Relaxed point defects in Hf2GaN (P63/mmc)

Each is one defect in a periodic cell, named by the atoms that it adds and removes. Nearby atoms may have rearranged, and its site needn't be the most stable one. Unless it was free, the lattice is the bulk crystal's, which may come from another functional.

Cu in place of one Hf atom (CuGa18Hf35N18), relaxed in PBEsol:
72
Lattice="-9.5523 0 0 4.7761 -8.2725 0 0 0 13.7795" pbc="T T T"
N -1.586 -8.272 0.001
N 1.594 -8.272 0.001
N -4.772 -2.753 0.001
Hf -3.183 -7.35 1.246
Hf 3.19 -7.35 1.246
Hf -4.773 -4.596 1.246
Hf -1.593 -4.596 1.249
Hf 1.6 -4.596 1.249
Hf 0.004 -1.832 1.249
Hf 0.004 -7.353 1.252
Hf -6.363 -1.835 1.252
Hf -3.182 -1.836 1.252
Ga -4.773 -6.432 3.449
Ga -1.61 -6.448 3.449
Ga 1.617 -6.448 3.449
Ga -6.34 -3.685 3.449
Ga -3.205 -3.685 3.449
Ga 0.004 -3.674 3.405
Ga -7.954 -0.891 3.449
Ga -4.772 -0.917 3.445
Ga -1.592 -0.891 3.449
Hf 0.004 -7.35 5.641
Hf -1.557 -4.576 5.603
Hf 1.563 -4.576 5.603
Hf 0.003 -1.873 5.603
Hf -6.366 -1.837 5.641
Hf -3.179 -1.837 5.641
Hf -3.209 -7.335 5.671
Hf 3.216 -7.335 5.671
Hf -4.773 -4.627 5.671
N -3.134 -5.486 6.837
N 3.141 -5.487 6.838
N 0.003 -0.051 6.837
N -1.604 -8.262 6.891
N 1.61 -8.262 6.891
N 0.003 -5.518 6.885
N -7.953 -2.753 6.884
N -4.773 -2.773 6.891
N -1.593 -2.753 6.885
Hf -1.635 -6.418 8.115
Hf 1.642 -6.418 8.115
Hf -6.354 -3.722 8.115
Hf -3.191 -3.722 8.115
Hf 0.004 -3.675 8.129
Hf -7.993 -0.885 8.115
Hf -4.773 -0.917 8.12
Hf -1.553 -0.884 8.115
Cu -4.773 -6.433 8.783
Ga -3.124 -7.385 10.337
Ga 0.004 -7.357 10.314
Ga 3.13 -7.384 10.338
Ga -1.595 -4.597 10.326
Ga 1.602 -4.598 10.326
Ga -4.773 -4.528 10.337
Ga -6.361 -1.834 10.314
Ga -3.186 -1.833 10.314
Ga 0.003 -1.828 10.326
Hf -4.772 -6.432 12.541
Hf -1.587 -6.431 12.522
Hf 1.594 -6.431 12.523
Hf -6.367 -3.674 12.522
Hf -3.179 -3.674 12.522
Hf 0.004 -3.675 12.519
Hf -7.957 -0.919 12.522
Hf -4.773 -0.917 12.516
Hf -1.588 -0.919 12.523
N -6.368 -5.511 13.77
N -3.176 -5.511 13.77
N 0.004 -5.51 13.777
N -7.959 -2.757 13.777
N -1.586 -2.757 13.777
N -9.548 -0.002 13.77

Cu in place of one Ga atom (CuGa17Hf36N18), relaxed in PBEsol:
72
Lattice="-9.5523 0 0 4.7761 -8.2725 0 0 0 13.7795" pbc="T T T"
N -1.592 -8.268 0.017
N 1.6 -8.268 0.017
N -6.371 -5.509 0.002
N -3.174 -5.509 0.002
N 0.004 -5.513 0.003
N -7.956 -2.755 0.003
N -4.772 -2.76 0.017
N -1.589 -2.755 0.003
N -9.548 -0.005 0.002
Hf -3.198 -7.341 1.252
Hf 0.004 -7.349 1.26
Hf 3.205 -7.341 1.251
Hf -4.772 -4.614 1.252
Hf -1.588 -4.593 1.252
Hf 1.595 -4.593 1.252
Hf -6.367 -1.838 1.261
Hf -3.178 -1.837 1.26
Hf 0.004 -1.837 1.252
Cu -4.778 -6.435 3.446
Ga -1.635 -6.423 3.446
Ga 1.643 -6.423 3.446
Ga -6.349 -3.721 3.446
Ga -3.196 -3.72 3.446
Ga 0.005 -3.674 3.446
Ga -7.989 -0.881 3.446
Ga -4.772 -0.917 3.446
Ga -1.557 -0.881 3.446
Hf -3.198 -7.341 5.641
Hf 0.003 -7.349 5.632
Hf 3.205 -7.341 5.641
Hf -4.773 -4.614 5.64
Hf -1.588 -4.594 5.64
Hf 1.595 -4.594 5.641
Hf -6.367 -1.838 5.631
Hf -3.179 -1.838 5.632
Hf 0.003 -1.837 5.641
N -1.593 -8.268 6.875
N 1.599 -8.268 6.875
N -3.175 -5.51 6.89
N 0.003 -5.513 6.889
N 3.181 -5.509 6.89
N -7.957 -2.756 6.889
N -4.773 -2.761 6.875
N -1.589 -2.755 6.889
N 0.004 -0.005 6.89
Hf -4.773 -6.432 8.137
Hf -1.588 -6.435 8.141
Hf 1.595 -6.435 8.141
Hf -6.363 -3.672 8.141
Hf -3.183 -3.673 8.141
Hf 0.003 -3.675 8.142
Hf -7.954 -0.917 8.141
Hf -4.773 -0.917 8.132
Hf -1.592 -0.917 8.141
Ga -3.181 -7.351 10.336
Ga 0.002 -7.356 10.336
Ga 3.189 -7.351 10.336
Ga -4.773 -4.595 10.336
Ga -1.59 -4.595 10.336
Ga 1.597 -4.595 10.336
Ga -6.359 -1.833 10.336
Ga -3.185 -1.835 10.336
Ga 0.003 -1.834 10.336
Hf -4.773 -6.432 12.534
Hf -1.588 -6.435 12.531
Hf 1.595 -6.435 12.531
Hf -6.362 -3.672 12.531
Hf -3.182 -3.673 12.531
Hf 0.004 -3.675 12.53
Hf -7.953 -0.916 12.531
Hf -4.773 -0.917 12.539
Hf -1.591 -0.916 12.531

Cu in place of one N atom (CuGa18Hf36N17), relaxed in PBEsol:
72
Lattice="-9.5523 0 0 4.7761 -8.2725 0 0 0 13.7795" pbc="T T T"
N -3.168 -5.487 0
N 3.168 -5.487 0
N -4.776 -2.758 0.033
N -1.608 -2.785 0
N 1.608 -2.785 0
N -6.336 0 0
N -3.216 0 0
Cu 0 0 0
Hf -4.776 -4.613 1.243
Hf -6.383 -1.83 1.243
Hf -3.17 -1.83 1.243
Hf -3.047 -7.274 1.337
Hf 0 -7.337 1.26
Hf 3.047 -7.274 1.337
Hf -1.578 -4.604 1.26
Hf 1.578 -4.604 1.26
Hf 0 -1.996 1.337
Ga -6.36 -3.672 3.445
Ga -3.192 -3.672 3.445
Ga -4.776 -0.928 3.445
Ga -4.776 -6.445 3.461
Ga -1.525 -6.396 3.491
Ga 1.525 -6.396 3.491
Ga 0 -3.754 3.491
Ga -7.97 -0.914 3.461
Ga -1.582 -0.914 3.461
Hf -3.185 -7.354 5.633
Hf 3.185 -7.354 5.633
Hf -4.776 -4.596 5.648
Hf -6.369 -1.838 5.648
Hf -3.184 -1.838 5.648
Hf 0 -1.837 5.633
Hf 0 -7.357 5.656
Hf -1.595 -4.594 5.656
Hf 1.595 -4.594 5.656
N -3.188 -5.521 6.89
N 0 -5.515 6.892
N 3.188 -5.521 6.89
N -4.776 -2.758 6.887
N -1.589 -2.751 6.89
N 1.589 -2.751 6.89
N -6.375 0 6.89
N -3.177 0 6.89
N 0 0 6.89
Hf -4.776 -6.435 8.146
Hf -1.592 -6.434 8.132
Hf 1.592 -6.434 8.132
Hf -6.371 -3.678 8.123
Hf -3.181 -3.678 8.123
Hf 0 -3.676 8.132
Hf -7.961 -0.919 8.146
Hf -4.776 -0.916 8.123
Hf -1.591 -0.919 8.146
Ga -3.194 -7.359 10.318
Ga 3.194 -7.359 10.318
Ga 0 -7.344 10.335
Ga -1.584 -4.6 10.335
Ga 1.584 -4.6 10.335
Ga -4.776 -4.519 10.289
Ga -6.301 -1.877 10.289
Ga -3.251 -1.877 10.289
Ga 0 -1.827 10.318
Hf -4.776 -6.276 12.442
Hf -7.823 -0.998 12.442
Hf -1.729 -0.998 12.442
Hf -1.606 -6.443 12.536
Hf 1.606 -6.443 12.536
Hf -6.354 -3.668 12.52
Hf -3.198 -3.668 12.52
Hf 0 -3.66 12.536
Hf -4.776 -0.936 12.52
N 0 -5.515 13.746
